Relaxed structures: amorphous SiO2/HfO2 with an oxide layer of 50% Li and 50% Zr

Each slab has the added oxide between SiO2 below and HfO2 above. Learned potentials melted, quenched and relaxed it. DFT then relaxed only its middle, for up to 12 steps.

A slab (Hf24Li4O106Si24Zr4), relaxed in r2SCAN:
162
Lattice="10.5 0 0 0 10.5 0 0 0 29" pbc="T T F"
O 0.076 7.246 5.458
O 2.615 6.814 5.634
O 3.907 4.44 6.038
O 7.717 6.801 5.987
O 5.443 2.107 6.124
O 1.752 9.341 6.1
O 6.523 4.466 6.175
Si 1.427 7.761 6.209
O 3.986 0.092 6.284
O 5.176 6.732 6.276
Si 9.23 7.217 6.387
Si 3.738 6.014 6.466
O 6.92 10.473 6.47
Si 5.208 3.607 6.601
O 9.103 8.836 6.573
Si 6.545 5.991 6.743
Si 5.449 0.635 6.804
Si 2.524 10.424 7.031
Si 8.323 10.082 7.24
O 1.488 1.186 7.257
O 9.348 0.839 7.442
O 9.539 5.99 7.431
O 10.342 3.313 7.471
O 1.266 7.563 7.826
Si 0.108 1.765 7.952
O 3.376 6.123 8.051
O 5.057 3.62 8.218
Si 10.142 4.735 8.252
O 5.37 0.556 8.423
O 6.45 5.825 8.394
O 2.964 9.984 8.55
O 7.96 9.428 8.667
Si 2.001 6.512 8.822
O 1.083 5.178 8.862
Si 5.653 4.68 9.281
Si 4.172 0.146 9.429
O 9.175 4.469 9.462
O 0.215 1.663 9.564
Li 8.051 5.686 9.947
O 2.378 7.136 10.248
Si 8.125 9.342 10.246
O 6.615 3.909 10.332
O 4.638 5.444 10.276
O 3.604 1.393 10.369
O 4.726 9.569 10.472
O 7.845 0.363 10.669
O 9.545 8.711 10.736
O 6.993 8.404 10.955
Si 0.09 2.167 11.083
O 0.513 3.704 11.344
O 10.386 6.306 11.354
Zr 3.734 6.588 11.55
Si 5.721 9.146 11.701
Si 2.946 1.619 11.829
O 1.313 1.282 11.854
O 9.255 1.927 11.89
Si 6.99 3.891 11.921
Si 10.31 7.829 11.868
O 8.423 4.65 11.975
Si 10.034 4.838 11.972
Si 7.855 0.978 12.17
O 1.215 8.579 12.224
O 3.178 3.09 12.438
O 4.836 8.002 12.442
O 6.929 2.341 12.51
O 6.251 10.395 12.595
O 6.008 4.83 12.786
O 3.379 0.519 12.952
O 2.737 5.619 12.96
O 8.696 10.47 13.189
O 9.583 7.767 13.313
Zr 1.629 10.033 13.453
Si 2.914 4.18 13.639
O 10.391 4.842 13.565
Li 5.162 0.882 13.761
O 7.19 6.976 14.208
O 4.31 4.212 14.538
Si 8.666 7.447 14.586
Hf 6.162 5.305 14.753
Si 9.01 10.367 14.756
O 0.148 0.018 14.924
O 1.977 3.718 14.898
O 7.862 4.165 15.038
O 2.393 9.219 15.011
O 8.514 8.915 15.346
Zr 10 4.492 15.442
O 8.13 0.997 15.458
O 9.27 6.42 15.685
O 5.332 1.637 15.824
Li 6.444 8.424 15.765
O 5.526 6.741 16.128
O 2.565 1.424 16.171
Zr 7.314 2.604 16.219
Hf 3.688 3.14 16.198
O 5.697 4.142 16.591
Hf 1.786 10.233 16.601
O 9.313 2.934 16.971
O 0.511 5.111 17
O 6.57 9.756 17.389
Hf 5.154 0.696 17.626
O 3.244 4.694 17.553
O 3.571 9.867 17.638
Li 8.741 6.5 17.662
O 0.929 8.122 17.768
O 0.192 0.292 17.853
Hf 5.258 5.991 17.891
Hf 1.734 6.255 17.935
O 6.8 2.06 18.154
O 4.078 2.339 18.221
O 3.504 7.172 18.193
O 7.265 5.364 18.359
Hf 10.01 2.14 18.729
O 8.767 8.072 18.85
O 1.351 2.712 19.034
O 5.665 7.736 19.101
Hf 10.423 9.259 19.13
Hf 7.112 9.115 19.154
Hf 6.965 3.694 19.332
Hf 3.718 8.81 19.342
Hf 3.075 3.613 19.368
O 8.818 0.155 19.623
O 5.077 4.647 19.644
O 5.229 10.339 19.632
O 8.845 3.421 19.727
O 1.841 5.361 19.668
O 1.847 9.633 19.773
O 6.992 6.947 21.239
O 3.481 6.953 21.242
O 10.498 6.952 21.241
O 3.486 1.705 21.259
O 6.992 1.7 21.257
O 10.495 1.705 21.26
O 6.993 4.418 21.443
O 3.492 9.677 21.443
O 6.993 9.673 21.436
O 10.496 9.677 21.443
O 3.493 4.424 21.453
O 10.493 4.423 21.452
Hf 1.743 0.296 21.74
Hf 5.244 0.291 21.735
Hf 8.745 0.29 21.736
Hf 1.743 5.54 21.731
Hf 5.244 5.535 21.727
Hf 8.743 5.534 21.726
Hf 3.493 2.954 22.846
Hf 6.993 2.951 22.843
Hf 10.493 2.953 22.847
Hf 3.491 8.202 22.828
Hf 6.994 8.199 22.822
Hf 10.495 8.2 22.827
O 1.742 1.658 23.222
O 5.244 1.655 23.213
O 8.743 1.653 23.215
O 1.742 6.908 23.206
O 5.242 6.906 23.193
O 8.745 6.903 23.194
O 1.743 4.103 23.266
O 5.246 4.1 23.265
O 8.74 4.098 23.264
O 5.245 9.346 23.254
O 8.742 9.344 23.252
O 1.744 9.35 23.259

A slab (Hf24Li4O106Si24Zr4), relaxed in r2SCAN:
162
Lattice="10.5 0 0 0 10.5 0 0 0 28" pbc="T T F"
O 3.533 9.895 5.01
O 1.272 0.677 5.098
O 3.287 2.171 5.066
O 3.229 7.18 5.359
O 9.991 2.781 5.452
Si 2.821 0.724 5.613
O 2.45 4.68 5.576
O 9.232 0.253 5.802
O 5.011 3.895 5.753
Si 0.002 1.269 5.859
O 7.404 2.807 5.909
Si 3.462 3.5 5.972
Si 3.416 8.642 6.04
Si 2.376 6.126 6.27
Si 8.826 3.444 6.38
O 0.836 6.633 6.432
O 8.62 5.064 6.479
Si 6.089 3.212 6.757
O 1.993 8.897 6.836
O 7.237 9.408 6.927
O 4.726 8.61 6.973
Si 8.752 9.887 7.101
O 3.221 0.674 7.219
O 6.768 6.92 7.173
O 9.786 8.64 7.274
O 0.48 1.343 7.419
Si 0.744 7.982 7.363
O 5.498 1.942 7.579
O 3.233 3.182 7.572
Si 7.53 5.58 7.595
Si 6.188 8.374 7.591
O 6.457 4.384 7.808
O 3.021 6.167 7.785
O 9.069 2.975 7.922
Si 3.953 1.817 8.121
O 8.807 0.345 8.42
Si 9.789 1.639 8.479
O 1.142 7.623 8.934
O 8.069 5.756 9.134
O 6.097 8.585 9.166
Si 2.549 6.771 9.256
O 3.947 1.383 9.633
O 10.447 1.882 9.894
O 3.685 7.715 9.936
O 2.077 5.663 10.343
O 5.76 6.297 10.404
Si 5.28 7.848 10.367
Si 7.157 5.481 10.476
O 6.8 3.927 10.726
Li 10.373 8.179 10.784
Si 3.604 1.511 11.219
O 8.851 9.699 11.163
O 2.216 2.326 11.267
Si 0.628 2.375 11.258
O 7.005 1.392 11.379
O 0.349 3.943 11.469
O 5.72 8.71 11.649
Si 1.249 5.267 11.686
O 7.986 6.141 11.694
O 4.714 2.524 11.839
Si 6.318 2.794 11.802
O 3.393 0.082 11.899
O 0.061 6.363 11.979
O 0.709 9.402 12.079
Hf 7.061 10.129 12.221
Si 9.895 10.33 12.226
O 10.472 1.379 12.346
Si 9.143 6.045 12.804
O 2.241 5.204 12.967
O 6.703 3.39 13.261
Zr 2.356 9.541 13.347
O 8.882 10.388 13.517
O 9.062 4.616 13.56
O 2.897 7.654 13.696
O 6.149 0.317 13.787
O 9.041 7.239 13.863
Si 7.868 3.788 14.332
Si 2.517 6.173 14.261
O 3.261 0.207 14.632
O 0.708 9.463 14.775
O 8.457 2.427 14.968
O 1.161 6.255 15.211
Zr 9.624 0.786 15.346
Zr 5.065 0.293 15.38
O 7.133 4.827 15.387
O 3.578 5.643 15.38
Zr 10.098 7.92 15.398
O 0.723 2.023 15.523
Li 5.14 4.097 15.61
O 5.756 8.942 15.78
O 8.76 9.337 15.928
O 5.633 2.111 16.14
Li 4.684 7.386 16.087
O 8.701 7.097 17.019
Hf 1.79 1.926 17.114
O 3.249 0.383 17.238
O 8.584 0.93 17.18
O 2.723 3.785 17.231
Hf 2.142 5.884 17.153
O 0.688 7.643 17.245
Hf 7.183 8.853 17.168
O 0.605 0.133 17.273
Hf 7.296 5.558 17.309
O 3.183 7.583 17.258
O 8.368 3.774 17.46
Hf 7.001 2.199 17.604
O 5.689 4.402 17.683
O 6.158 7.192 17.725
O 6.134 0.016 17.849
Hf 1.988 9.164 17.827
O 0.429 5.434 18.392
O 0.401 2.295 18.554
Hf 9.733 0.381 18.797
Hf 4.142 3.814 18.792
Hf 9.823 7.364 18.792
Hf 4.471 0.522 18.89
Hf 9.713 3.877 18.897
Li 4.382 7.299 18.931
O 8.439 9.092 19.02
O 5.598 2.238 19.058
O 3.217 5.584 19.132
O 3.076 2.065 19.252
O 8.422 5.689 19.256
O 0.504 9.09 19.254
O 3.333 9.291 19.314
O 8.436 2.07 19.383
O 4.338 0.388 20.929
O 9.59 0.378 20.944
O 4.339 3.885 20.93
O 9.592 3.88 20.946
O 4.34 7.387 20.926
O 9.591 7.382 20.947
O 1.811 0.382 21.125
O 7.064 0.391 21.136
O 1.814 3.885 21.128
O 7.065 3.888 21.135
O 1.811 7.385 21.123
O 7.067 7.39 21.135
Hf 2.931 2.135 21.411
Hf 8.182 2.138 21.43
Hf 2.93 5.637 21.41
Hf 8.182 5.638 21.431
Hf 2.93 9.135 21.408
Hf 8.182 9.14 21.429
Hf 0.349 0.381 22.523
Hf 5.59 0.39 22.518
Hf 0.351 3.882 22.525
Hf 5.592 3.889 22.518
Hf 0.35 7.383 22.525
Hf 5.592 7.39 22.515
O 1.501 2.131 22.942
O 4.301 2.141 22.886
O 9.559 2.132 22.899
O 1.497 5.636 22.943
O 4.299 5.642 22.884
O 6.739 5.64 22.947
O 9.554 5.63 22.903
O 1.498 9.13 22.943
O 4.299 9.139 22.882
O 6.739 9.141 22.948
O 9.555 9.138 22.902
O 6.742 2.141 22.953

A slab (Hf24Li4O106Si24Zr4), relaxed in r2SCAN:
162
Lattice="10.5 0 0 0 10.5 0 0 0 28" pbc="T T F"
O 6.418 1.572 5.209
O 6.151 4.342 5.235
O 4.098 6.416 5.21
O 1.29 6.825 5.255
O 8.534 3.008 5.382
O 9.166 7.465 5.355
O 7.341 9.453 5.516
O 0.769 2.7 5.781
Si 6.956 3.012 5.779
O 10.021 4.987 5.844
Si 5.498 5.743 5.843
O 6.619 6.899 5.787
O 4.811 10.078 5.774
Si 2.75 7.057 5.949
Si 6.309 0.128 5.969
Si 10.364 6.546 5.985
Si 7.791 7.989 6.069
O 2.642 0.963 6.239
Si 9.867 3.431 6.19
O 2.774 8.665 6.18
Si 3.431 10.082 6.603
Si 2.055 2.389 6.737
O 3.116 3.634 6.758
O 5.06 5.32 7.349
O 2.64 6.227 7.343
O 6.863 2.955 7.412
O 6.517 0.387 7.554
O 10.346 6.828 7.596
Si 3.524 4.917 7.702
O 8.091 8.083 7.677
O 9.66 3.035 7.764
O 3.594 10.123 8.21
O 1.585 2.335 8.296
Si 6.589 1.735 8.439
Si 9.029 7.041 8.516
O 8.13 5.674 8.69
O 5.013 1.81 9.017
Si 0.145 2.608 9.002
O 3.397 4.565 9.234
Si 4.031 0.565 9.452
O 10.476 1.141 9.722
O 7.568 1.609 9.701
O 9.676 7.577 9.929
O 1.17 9.317 10.121
O 2.672 1.018 10.236
O 0.201 3.725 10.171
Si 7.489 5.356 10.168
Li 2.189 3.919 10.443
O 6.693 3.928 10.363
Li 4.765 4.473 10.371
O 6.308 6.45 10.431
Si 1.182 0.396 10.526
O 4.875 10.194 10.521
O 1.765 6.789 10.68
Si 0.595 7.936 10.681
Si 7.246 2.502 11.032
O 8.621 5.46 11.289
O 4.214 7.501 11.565
Si 2.974 6.479 11.755
Si 5.815 7.267 11.751
O 8.582 2.695 11.853
O 3.522 4.964 11.908
O 6.135 1.812 11.971
O 6.642 8.634 11.967
O 0.918 0.525 12.103
Li 8.985 7.139 12.124
Zr 9.985 4.089 12.152
O 0.138 8.035 12.265
Zr 5.653 10.376 12.259
O 1.41 3.457 12.55
O 6.093 6.342 13.039
O 2.26 6.687 13.232
O 10.223 5.806 13.338
O 3.97 9.953 13.339
Si 0.689 7.075 13.537
Zr 1.023 1.597 13.725
Zr 2.895 4.136 13.861
O 7.37 4.22 13.886
O 8.05 0.536 14.011
O 9.935 2.881 13.991
O 2.776 2.226 14.339
Si 6.261 5.343 14.268
O 4.857 4.536 14.644
Hf 8.086 2.561 14.734
Si 4.539 9.803 14.84
O 0.606 7.891 14.899
O 5.553 8.533 14.863
O 10.499 0.334 15.027
O 5.373 0.684 15.051
O 1.668 4.756 15.282
Si 8.931 10.495 15.253
O 6.567 6.038 15.745
O 8.789 9.143 16.181
O 3.661 9.569 16.225
O 6.6 2.828 16.339
O 9.056 3.465 16.32
O 8.364 1.008 16.441
O 4.101 2.886 16.737
Hf 0.329 4.37 16.675
O 4.237 6.248 16.704
Hf 5.534 7.864 16.737
Hf 5.402 4.502 16.826
O 9.901 6.25 16.82
Hf 0.099 8.223 16.796
Hf 5.404 1.216 16.972
Li 0.103 1.035 17.155
O 1.146 2.51 17.155
O 6.126 9.8 17.303
O 1.003 9.987 17.485
O 1.778 7.693 17.796
O 7.028 7.569 17.995
Hf 8.144 2.776 18.067
O 7.002 4.618 18.117
O 1.724 4.751 18.146
Hf 2.792 9.597 18.075
Hf 7.98 9.99 18.126
Hf 2.757 2.911 18.173
Hf 8.396 6.154 18.185
Hf 3.014 6.258 18.243
O 3.79 0.963 18.439
O 6.763 1.309 18.504
O 4.257 4.517 18.641
O 4.226 8.064 18.575
O 9.44 8.166 18.589
O 9.354 1.034 18.677
O 9.522 4.374 18.664
O 3.013 2.781 20.272
O 8.263 2.781 20.275
O 3.013 6.283 20.272
O 8.263 6.282 20.274
O 3.014 9.781 20.272
O 8.264 9.779 20.274
O 0.291 2.778 20.474
O 5.542 2.78 20.47
O 0.291 6.277 20.473
O 5.542 6.279 20.469
O 0.292 9.778 20.471
O 5.542 9.78 20.469
Hf 4.431 1.031 20.756
Hf 9.681 1.026 20.759
Hf 4.43 4.53 20.755
Hf 9.679 4.527 20.76
Hf 4.429 8.03 20.754
Hf 9.679 8.027 20.76
Hf 1.767 2.777 21.859
Hf 7.016 2.779 21.86
Hf 1.767 6.277 21.859
Hf 7.016 6.279 21.86
Hf 1.768 9.776 21.858
Hf 7.015 9.779 21.859
O 3.064 1.029 22.229
O 8.313 1.028 22.232
O 3.062 4.529 22.227
O 8.312 4.53 22.233
O 3.063 8.03 22.23
O 8.312 8.03 22.234
O 0.622 1.026 22.285
O 5.871 1.03 22.281
O 0.621 4.528 22.287
O 5.871 4.531 22.283
O 0.623 8.027 22.284
O 5.871 8.03 22.281

A slab (Hf24Li4O106Si24Zr4), relaxed in r2SCAN:
162
Lattice="10.5 0 0 0 10.5 0 0 0 28" pbc="T T F"
O 5.259 4.156 5.24
O 2.559 4.74 5.171
O 4.433 6.752 5.184
O 10.474 4.151 5.508
Si 4.066 5.213 5.618
O 2.59 8.597 5.617
O 5.955 1.586 5.725
O 5.133 9.379 5.68
O 7.864 3.404 5.918
O 10.284 9.016 5.895
Si 4.122 8.143 6.024
Si 6.244 3.152 6.105
Si 1.242 4.993 6.122
O 0.971 6.608 6.154
O 7.634 10.082 6.182
Si 6.064 0.06 6.339
Si 1.165 8.214 6.325
Si 9.262 3.897 6.582
Si 8.955 9.348 6.821
O 3.843 5.244 7.217
O 9.126 5.378 7.224
O 8.441 7.936 7.395
O 4.256 7.725 7.622
O 5.896 3.523 7.651
O 1.379 4.453 7.674
O 5.434 0.229 7.838
O 9.848 2.943 7.797
O 1.408 8.662 7.858
O 6.817 6.023 7.998
O 9.446 10.3 8.035
Si 8.358 6.497 8.074
Si 3.867 6.323 8.411
Si 6.134 4.733 8.712
Si 0.545 3.571 8.771
O 2.468 6.664 9.196
Si 8.557 0.221 9.345
Si 1.78 8.152 9.312
O 7.294 9.732 9.328
Si 5.723 10.069 9.334
O 7.897 1.708 9.421
O 4.856 5.489 9.423
O 1.252 2.308 9.469
O 7.404 4.247 9.65
O 8.954 6.603 9.6
O 0.062 4.579 9.907
O 0.435 8.504 10.135
O 5.241 8.705 10.118
O 2.828 9.039 10.114
O 5.136 0.671 10.338
Si 7.3 2.829 10.446
O 5.687 3.018 10.693
Si 9.739 5.704 10.707
O 9.321 10.447 10.745
Si 1.587 1.911 11.013
O 3.15 2.237 11.198
Si 3.999 8.771 11.175
Si 0.168 9.683 11.208
O 1.272 0.351 11.322
Si 4.705 1.886 11.309
O 0.288 6.491 11.691
O 8.813 4.992 11.807
O 7.989 2.498 11.884
O 0.68 2.81 11.993
O 3.967 7.419 12.093
O 3.826 9.932 12.27
O 10.431 8.9 12.63
Li 7.274 5.558 12.721
O 5.113 1.785 12.863
Zr 9.556 3.357 12.934
Si 0.202 7.323 13.085
Li 6.952 1.658 13.288
O 6.294 7.132 13.273
O 6.641 10.138 13.407
Si 4.697 7.233 13.546
Zr 4.72 0.053 13.891
O 9.287 7.03 13.928
Zr 7.799 8.654 13.933
O 1.432 6.999 14.05
O 7.854 4.442 14.213
O 0.164 4.629 14.31
O 9.809 1.991 14.446
O 4.034 6.046 14.435
O 4.377 8.498 14.623
O 8.995 9.982 14.906
Zr 2.089 5.214 15.027
Li 5.078 4.596 15.102
O 3.339 3.658 15.172
O 3.738 0.863 15.342
Si 8.838 1.018 15.27
O 7.364 1.698 15.276
Hf 9.087 5.362 15.27
O 7.075 8.197 15.612
Hf 3.838 7.783 16.509
Hf 3.767 2.37 16.607
O 5.556 3.705 16.721
O 1.232 4.271 16.719
O 2.346 6.413 16.74
O 8.978 3.839 16.838
O 9.185 1.179 16.934
O 5.365 6.343 17.008
O 8.684 6.45 16.978
O 5.517 1.27 17.175
O 1.892 1.582 17.18
Hf 7.117 2.549 17.204
O 2.552 9.039 17.336
Hf 0.187 2.691 17.42
Hf 6.952 7.605 17.45
Li 0.88 7.82 17.628
O 5.164 8.782 17.661
O 3.535 3.819 18.333
O 0.154 9.318 18.369
O 7.486 9.277 18.434
Hf 1.898 0.009 18.486
Hf 5.243 4.951 18.498
Hf 1.937 5.216 18.518
Hf 8.94 5.166 18.598
Hf 9.103 10.409 18.633
Hf 5.616 10.462 18.609
O 7.17 3.993 18.674
O 0.138 3.901 18.949
O 3.746 0.76 19.032
O 7.308 1.27 18.981
O 0.269 6.429 18.956
O 0.182 1.281 19.057
O 3.675 6.316 19.068
O 7.235 6.454 19.104
O 1.974 5.247 20.689
O 5.475 5.248 20.689
O 8.976 5.247 20.688
O 1.976 10.496 20.691
O 5.474 10.497 20.691
O 8.977 10.497 20.691
O 1.975 2.522 20.883
O 5.475 2.523 20.885
O 8.973 2.523 20.882
O 1.974 7.774 20.881
O 5.475 7.774 20.884
O 8.975 7.773 20.882
Hf 0.223 1.408 21.172
Hf 3.724 1.407 21.174
Hf 7.224 1.408 21.174
Hf 0.224 6.658 21.171
Hf 3.724 6.659 21.171
Hf 7.224 6.659 21.172
Hf 1.975 3.994 22.272
Hf 5.475 3.994 22.272
Hf 8.975 3.994 22.272
Hf 1.975 9.243 22.273
Hf 5.476 9.244 22.274
Hf 8.976 9.244 22.274
O 0.225 0.038 22.648
O 3.725 0.038 22.649
O 7.224 0.036 22.648
O 0.224 5.288 22.645
O 3.724 5.288 22.645
O 7.226 5.287 22.645
O 0.224 2.847 22.695
O 3.725 2.847 22.698
O 7.224 2.846 22.701
O 0.225 8.096 22.697
O 3.724 8.096 22.697
O 7.225 8.095 22.699

A slab (Hf24Li4O106Si24Zr4), relaxed in r2SCAN:
162
Lattice="10.5 0 0 0 10.5 0 0 0 28" pbc="T T F"
O 8.712 0.802 5.227
O 0.924 1.578 5.341
O 3.571 0.845 5.394
O 3.072 6.178 5.382
O 9.361 3.34 5.469
O 2.744 3.464 5.482
O 6.132 10.405 5.625
O 8.337 8.736 5.668
Si 9.87 1.815 5.806
O 0.664 5.128 5.79
Si 2.43 1.911 5.911
O 8.807 6.131 5.878
O 4.128 8.732 5.852
Si 2.249 4.91 6.031
Si 7.721 10.218 5.97
Si 9.651 4.77 6.212
Si 4.583 10.281 6.152
Si 3.612 7.319 6.439
Si 8.448 7.494 6.708
O 4.711 6.505 7.317
O 9.931 1.533 7.41
O 7.008 7.413 7.402
O 2.352 7.602 7.448
O 2.51 1.845 7.538
O 7.852 10.403 7.583
O 2.392 4.998 7.656
O 4.439 0.126 7.754
O 9.295 4.494 7.785
O 9.434 7.773 7.986
O 7.606 2.42 8.079
O 6.715 4.896 8.167
Si 6.062 6.389 8.177
Si 8.604 1.15 8.264
Si 7.96 3.932 8.537
Si 2.115 6.365 8.487
Si 3.667 1.329 8.556
O 4.771 2.489 8.932
O 0.67 6.44 9.207
Si 9.893 7.375 9.442
O 9.082 0.831 9.717
O 5.897 6.844 9.688
O 2.894 0.669 9.825
O 3.047 6.54 9.836
O 8.495 3.832 10.052
O 10.076 8.791 10.184
O 8.793 6.557 10.281
Si 5.168 2.556 10.603
O 6.158 9.343 10.642
Si 9.666 10.241 10.733
Si 5.908 7.79 10.952
O 2.361 8.844 10.975
O 6.032 1.242 11.064
O 6.214 3.684 11.082
Si 2.147 10.427 11.07
O 0.574 0.318 11.248
Si 2.983 7.356 11.26
O 3.8 2.839 11.458
Si 7.815 3.712 11.509
O 4.529 7.621 11.735
O 8.406 10.182 11.737
Si 6.795 10.447 11.653
Si 8.435 6.534 11.863
O 7.09 7.457 12.011
O 7.895 5.098 12.328
O 2.737 0.654 12.399
O 8.633 2.678 12.427
O 2.372 6.617 12.543
Si 2.801 2.296 12.645
O 1.334 2.993 12.752
O 9.652 6.918 12.798
Li 1.403 5.029 13.231
O 6.463 10.243 13.247
Li 6.384 8.261 13.549
Zr 10.056 2.595 13.941
O 3.495 2.204 14.093
O 2.803 9.146 14.148
O 8.729 0.904 14.415
O 10.14 4.517 14.55
Zr 3.159 7.238 14.51
Si 7.168 0.524 14.562
O 5.104 7.625 14.715
O 7.836 7.9 14.701
Li 4.877 3.032 14.85
Zr 9.437 6.744 14.82
Hf 2.836 0.387 14.938
O 0.871 1.171 14.901
O 6.251 1.804 14.88
Li 10.022 10.066 14.907
O 2.176 5.372 14.963
O 0.197 8.218 15.083
O 6.896 10.1 15.929
Hf 6.526 7.909 16.21
O 4.284 0.313 16.43
Hf 1.092 4.644 16.44
O 7.715 6.118 16.491
O 2.628 7.439 16.472
O 2.117 2.881 16.647
O 10.069 3.001 16.691
O 1.962 10.145 16.704
O 4.812 3.28 16.766
O 10.374 6.423 16.806
O 7.32 3.175 16.912
O 9.977 10.108 16.899
Zr 6.005 1.471 16.976
O 5.173 6.533 17.006
Hf 0.844 8.393 17.073
Hf 0.762 1.357 17.165
Hf 6.182 4.805 17.373
O 2.376 5.049 17.987
O 7.613 8.284 17.96
O 7.521 1.103 18.286
Hf 8.769 3.107 18.309
Hf 3.391 3.157 18.263
Hf 8.861 6.447 18.299
Hf 3.56 6.827 18.256
Hf 3.428 10.144 18.303
Hf 8.639 9.972 18.36
O 2.236 1.362 18.604
O 2.212 8.435 18.649
O 4.803 1.411 18.727
O 10.053 4.766 18.74
O 10.037 8.252 18.748
O 4.761 8.543 18.687
O 10.006 1.4 18.796
O 4.759 4.803 18.836
O 7.545 4.905 18.794
O 3.635 3.107 20.42
O 8.89 3.125 20.419
O 3.641 6.596 20.426
O 8.893 6.624 20.418
O 3.634 10.119 20.429
O 8.887 10.114 20.427
O 0.912 3.118 20.621
O 6.164 3.116 20.607
O 0.92 6.619 20.618
O 6.166 6.612 20.609
O 0.913 10.115 20.634
O 6.159 10.117 20.623
Hf 5.043 1.367 20.91
Hf 10.3 1.368 20.912
Hf 5.044 4.862 20.904
Hf 10.3 4.871 20.905
Hf 5.051 8.362 20.907
Hf 10.3 8.366 20.917
Hf 2.384 3.114 22.009
Hf 7.628 3.12 22
Hf 2.383 6.61 22.011
Hf 7.634 6.616 22
Hf 2.385 10.114 22.017
Hf 7.631 10.118 22.008
O 1.233 1.369 22.442
O 3.674 1.367 22.386
O 6.481 1.373 22.433
O 8.92 1.374 22.374
O 1.23 4.868 22.438
O 3.673 4.853 22.38
O 6.479 4.867 22.429
O 8.92 4.875 22.371
O 1.235 8.36 22.447
O 3.675 8.358 22.374
O 6.484 8.364 22.431
O 8.923 8.367 22.383

A slab (Hf24Li4O106Si24Zr4), relaxed in r2SCAN:
162
Lattice="10.5 0 0 0 10.5 0 0 0 28" pbc="T T F"
O 4.519 5.859 5.036
O 4.384 8.617 5.138
O 6.736 7.377 5.175
O 4.951 3.143 5.37
O 8.844 5.83 5.513
O 5.227 0.574 5.572
Si 5.155 7.275 5.559
O 8.979 3.137 5.712
O 2.621 10.382 5.825
O 0.638 4.596 5.97
Si 4.517 4.554 6.027
Si 4.161 9.939 6.044
Si 8.043 7.101 6.11
O 8.569 0.456 6.218
Si 9.541 4.578 6.229
O 9.036 8.365 6.172
O 1.422 2.11 6.28
Si 5.426 1.963 6.388
Si 8.461 1.982 6.734
O 3.075 4.313 6.72
Si 1.624 3.633 6.834
Si 1.598 0.597 6.86
O 6.899 2.22 6.953
Si 9.264 9.726 7.008
O 5.689 4.797 7.134
O 0.322 10.137 7.053
O 5.017 7.252 7.185
O 7.51 6.721 7.607
O 4.508 1.939 7.741
O 4.37 9.854 7.684
O 9.303 4.631 7.862
Si 6.006 6.187 7.906
O 9.339 2.092 8.115
O 2.257 0.732 8.339
O 1.1 3.578 8.387
Si 3.866 0.668 8.525
O 8.564 9.489 8.476
Si 10.008 3.449 8.747
Li 3.855 4.644 9.342
O 5.436 6.039 9.398
O 4.442 0.804 10.042
Si 8.3 8.909 10.004
O 3.24 3.215 10.124
O 7.303 7.636 10.089
O 9.898 3.582 10.31
Si 5.921 6.995 10.697
O 9.646 8.517 10.827
Si 4.215 2.299 10.904
O 7.509 10.052 10.903
O 5.662 3.107 11.089
O 4.924 8.134 11.137
Li 5.458 9.934 11.061
O 8.898 1.589 11.661
Si 9.317 3.137 11.745
O 6.123 5.789 11.754
O 7.981 4.007 11.899
Si 6.398 4.212 12.008
Si 8.091 0.337 12.243
Li 3.388 8.25 12.182
O 3.828 1.699 12.334
Si 10.008 8.513 12.444
O 1.088 8.473 12.681
O 10.42 3.332 12.873
O 9.211 9.892 12.988
O 6.848 0.715 13.188
O 9.363 7.349 13.356
O 3.017 9.946 13.452
O 5.928 4.016 13.563
O 2.222 4.342 13.625
Si 3.193 1.034 13.662
O 3.61 6.795 13.703
O 1.771 1.773 13.987
Si 1.063 3.244 14.026
O 8.341 4.879 14.388
Si 2.663 5.649 14.451
Zr 1.963 8.515 14.586
O 6.909 7.299 14.7
O 4.291 1.283 14.839
Si 6.966 4.174 14.787
O 1.401 6.542 14.928
Li 9.31 10.132 15.026
Zr 6.221 0.957 15.141
Zr 8.75 6.66 15.091
Zr 5.11 6.921 15.301
O 7.268 2.71 15.443
O 0.439 3.6 15.449
O 0.383 9.201 15.515
O 3.783 5.206 15.615
O 3.881 8.554 15.606
O 7.476 9.989 15.555
O 6.36 5.038 16.055
O 8.848 7.729 17.012
O 5.532 0.008 17.133
O 9.096 5.153 17.06
O 5.669 7.777 17.212
O 2.168 2.602 17.272
O 2.179 10.394 17.293
O 9.085 2.588 17.429
O 5.525 2.826 17.367
Hf 3.681 3.907 17.41
O 1.978 5.072 17.417
O 2.098 7.888 17.404
O 9.197 10.275 17.444
Hf 7.45 3.793 17.539
Hf 0.31 3.893 17.451
Hf 7.372 9.325 17.464
Hf 3.827 9.237 17.586
Hf 0.478 9.278 17.592
O 4.081 5.475 18.644
Hf 9.041 6.552 18.716
Hf 2.145 1.344 18.843
Hf 5.552 1.393 18.845
O 7.217 5.421 18.784
Hf 2.01 6.504 18.806
Hf 9.163 1.242 18.897
Hf 5.643 6.689 18.923
O 7.288 0.245 18.957
O 0.206 5.439 19.013
O 0.449 0.192 19.124
O 3.902 0.22 19.093
O 0.226 7.944 19.184
O 7.372 7.998 19.248
O 0.393 2.717 19.253
O 3.802 2.791 19.284
O 7.311 2.752 19.304
O 3.92 7.998 19.266
O 2.093 6.857 20.931
O 5.586 6.852 20.935
O 9.085 6.854 20.932
O 2.096 1.601 20.956
O 5.589 1.599 20.957
O 9.083 1.599 20.957
O 2.093 4.128 21.141
O 9.089 4.125 21.146
O 2.095 9.384 21.129
O 5.598 9.382 21.132
O 9.093 9.382 21.13
O 5.588 4.125 21.151
Hf 0.341 3.013 21.438
Hf 3.84 3.01 21.443
Hf 7.338 3.011 21.444
Hf 0.344 8.267 21.409
Hf 3.845 8.265 21.411
Hf 7.343 8.264 21.413
Hf 2.096 0.343 22.533
Hf 5.596 0.343 22.536
Hf 9.094 0.343 22.535
Hf 2.092 5.605 22.52
Hf 5.589 5.605 22.527
Hf 9.09 5.605 22.522
O 0.343 1.639 22.908
O 3.842 1.637 22.917
O 7.338 1.639 22.918
O 0.34 6.897 22.881
O 3.838 6.897 22.888
O 7.338 6.898 22.889
O 0.345 9.695 22.947
O 3.846 9.693 22.947
O 0.343 4.458 22.956
O 3.837 4.455 22.963
O 7.341 4.458 22.961
O 7.347 9.694 22.952
